Relaxed surfaces of Bi3TaO7 (C2221)

Miller indices refer to the conventional cell with roughly a = 8.0 Å, b = 11.0 Å, c = 7.7 Å. A slab's termination, or an adsorbate's site, needn't be the most stable one. Unless it was free, the lattice is the bulk crystal's, which may come from another functional.

A (110) slab (12 Bi, 28 O and 4 Ta atoms), relaxed in r2SCAN with the first 18 atoms held:
44
Lattice="6.7363 0 0 0 7.6081 0 0 0 29.4303" pbc="T T F"
O 4.196 3.41 11.719
O 1.834 1.902 11.857
O 4.251 0.295 12.084
O 1.891 4.198 13.379
O 2.22 7.313 13.547
O 5.819 1.902 13.84
O 5.805 5.706 13.85
Bi 4.385 0 14.411
Bi 1.231 1.958 14.609
Bi 1.24 5.762 14.821
Bi 4.823 3.804 15.019
O 3.403 1.902 15.58
O 3.389 5.706 15.59
O 0.251 3.509 15.883
O 0.581 0.394 16.051
O 4.957 4.099 17.346
O 0.637 5.706 17.573
O 5.012 7.214 17.712
O 1.157 2.101 7.534
Bi 3.149 1.906 8.275
Bi 0.241 3.616 8.579
O 5.423 2.391 9.249
O 2.315 3.429 9.526
O 2.76 0.437 9.689
O 0.319 4.118 11.055
O 2.77 5.705 11.249
O 0.41 7.166 11.412
Bi 5.771 1.897 11.487
Ta 2.333 3.833 11.545
Ta 2.289 7.605 11.473
Bi 5.603 5.667 11.626
Bi 3.605 1.863 17.804
Ta 0.138 0.029 17.885
Bi 3.437 5.701 17.944
O 2.062 3.362 18.018
Ta 0.182 3.801 17.958
O 6.438 1.901 18.181
O 2.152 0.314 18.375
O 6.448 4.241 19.741
O 0.156 7.233 19.904
O 3.785 6.195 20.181
Bi 2.231 7.42 20.851
Bi 6.059 5.71 21.155
O 1.315 5.905 21.897
